Relaxed surfaces of TlCu4S3 (P4/mmm)

Miller indices refer to the conventional cell with roughly a = 3.9 Å, c = 9.4 Å. A slab's termination, or an adsorbate's site, needn't be the most stable one. Unless it was free, the lattice is the bulk crystal's, which may come from another functional.

A (001) slab (16 Cu, 12 S and 4 Tl atoms), relaxed in r2SCAN:
32
Lattice="5.4552 0 0 0 5.4552 0 0 0 33.2227" pbc="T T F"
Tl 0 0 7.65
S 2.728 0 9.162
S 0 2.728 9.162
Cu 1.383 1.383 10.395
Cu 4.072 1.383 10.395
Cu 1.383 4.072 10.395
Cu 4.072 4.072 10.395
S 0 0 11.884
S 2.728 2.728 11.913
Cu 1.359 1.359 13.382
Cu 4.096 1.359 13.382
Cu 1.359 4.096 13.382
Cu 4.096 4.096 13.382
S 2.728 0 14.622
S 0 2.728 14.622
Tl 0 0 16.614
Tl 2.728 2.728 16.609
S 2.728 0 18.601
S 0 2.728 18.601
Cu 1.369 1.369 19.841
Cu 4.087 1.369 19.841
Cu 1.369 4.087 19.841
Cu 4.087 4.087 19.841
S 0 0 21.31
S 2.728 2.728 21.338
Cu 1.345 1.345 22.828
Cu 4.111 1.345 22.828
Cu 1.345 4.111 22.828
Cu 4.111 4.111 22.828
S 2.728 0 24.06
S 0 2.728 24.06
Tl 2.728 2.728 25.572

A (001) slab (8 Cu, 6 S and 2 Tl atoms), relaxed in r2SCAN with the first 8 atoms held:
16
Lattice="3.8574 0 0 0 3.8574 0 0 0 31.2393" pbc="T T F"
Cu 1.929 0 11.409
Cu 0 1.929 11.409
S 1.929 1.929 12.645
Tl 0 0 14.628
S 1.929 1.929 16.611
Cu 1.929 0 17.847
Cu 0 1.929 17.847
S 0 0 19.334
S 1.929 1.929 7.263
Cu 1.929 0 8.403
Cu 0 1.929 8.403
S 0 0 9.949
Cu 1.929 0 20.776
Cu 0 1.929 20.776
S 1.929 1.929 22.145
Tl 0 0 23.599

A (103) slab (40 Cu, 30 S and 10 Tl atoms), relaxed in r2SCAN with the first 26 atoms held:
80
Lattice="7.7148 0 0 0 14.9161 0 0 0 26.5692" pbc="T T F"
S 1.929 6.183 11.746
S 5.786 6.183 11.746
Cu 1.929 3.907 12.004
Cu 5.786 3.907 12.004
Tl 0 8.931 12.068
Tl 3.857 8.931 12.068
Cu 1.929 13.955 12.131
Cu 5.786 13.955 12.131
S 1.929 11.679 12.39
S 5.786 11.679 12.39
Cu 0 2.411 13.221
Cu 3.857 2.411 13.221
Cu 0 12.458 13.348
Cu 3.857 12.458 13.348
S 0 14.892 13.285
S 3.857 14.892 13.285
S 1.929 3.19 14.18
S 5.786 3.19 14.18
Cu 1.929 0.914 14.438
Cu 5.786 0.914 14.438
Tl 0 5.938 14.502
Tl 3.857 5.938 14.502
Cu 1.929 10.962 14.565
Cu 5.786 10.962 14.565
S 1.929 8.686 14.823
S 5.786 8.686 14.823
Tl 0 0.385 7.468
S 1.888 2.827 7.55
S 5.827 2.827 7.55
Cu 1.956 5.032 8.03
Cu 5.758 5.032 8.03
S 0 6.098 8.184
S 3.857 6.14 8.178
Cu 3.857 3.375 8.412
Cu 0 3.546 8.584
Cu 0 8.309 8.594
Cu 3.857 8.351 8.573
S 1.921 9.407 8.814
S 5.794 9.407 8.814
Cu 1.956 1.986 9.678
Cu 5.758 1.986 9.678
Tl 0 11.86 9.796
Tl 3.857 11.921 9.757
S 1.923 14.613 9.948
S 5.792 14.613 9.948
Cu 1.939 7.677 10.146
Cu 5.775 7.677 10.146
Cu 0 5.94 10.443
Cu 3.857 5.921 10.435
Cu 0 0.577 10.888
Cu 3.857 0.56 10.869
S 0 2.924 10.919
S 3.857 2.913 10.9
S 3.857 11.945 15.651
S 0 11.956 15.67
Cu 0 14.309 15.701
Cu 3.857 14.292 15.681
Cu 0 8.948 16.134
Cu 3.857 8.929 16.127
Cu 1.918 7.192 16.423
Cu 5.797 7.192 16.423
S 1.934 0.256 16.621
S 5.781 0.256 16.621
Tl 0 2.948 16.812
Tl 3.857 3.009 16.774
Cu 1.901 12.883 16.891
Cu 5.814 12.883 16.891
S 1.937 5.462 17.756
S 5.778 5.462 17.756
Cu 0 6.518 17.996
Cu 3.857 6.56 17.976
Cu 3.857 11.323 17.985
Cu 0 11.494 18.158
S 0 8.729 18.391
S 3.857 8.771 18.385
Cu 1.901 9.837 18.539
Cu 5.814 9.837 18.539
S 1.97 12.042 19.019
S 5.745 12.042 19.019
Tl 3.857 14.484 19.101

A (102) slab (16 Cu, 12 S and 4 Tl atoms), relaxed in r2SCAN with the first 14 atoms held:
32
Lattice="3.8574 0 0 0 12.1693 0 0 0 25.2341" pbc="T T F"
Cu 0 3.566 10.576
S 1.929 10.035 10.891
S 0 1.194 11.125
Tl 0 7.278 11.125
S 1.929 4.522 11.36
Cu 0 10.991 11.675
Cu 1.929 2.343 12.068
Cu 1.929 9.768 13.166
Cu 0 1.121 13.559
S 1.929 7.59 13.874
Tl 0 4.833 14.109
S 0 10.918 14.109
S 1.929 2.076 14.343
Cu 0 8.545 14.658
S 1.929 0.258 7.843
Cu 0 5.873 7.819
S 1.929 6.985 7.817
Cu 1.929 2.552 7.983
S 0 3.639 8.125
Tl 0 9.642 8.271
Cu 0 1.088 8.554
Cu 1.929 5.578 9.474
Cu 1.929 0.047 10.145
Cu 1.929 12.064 15.089
Cu 1.929 6.534 15.76
Cu 0 11.023 16.68
Tl 0 2.469 16.963
S 0 8.472 17.109
Cu 1.929 9.56 17.251
S 1.929 5.126 17.417
Cu 0 6.238 17.415
S 1.929 11.853 17.391
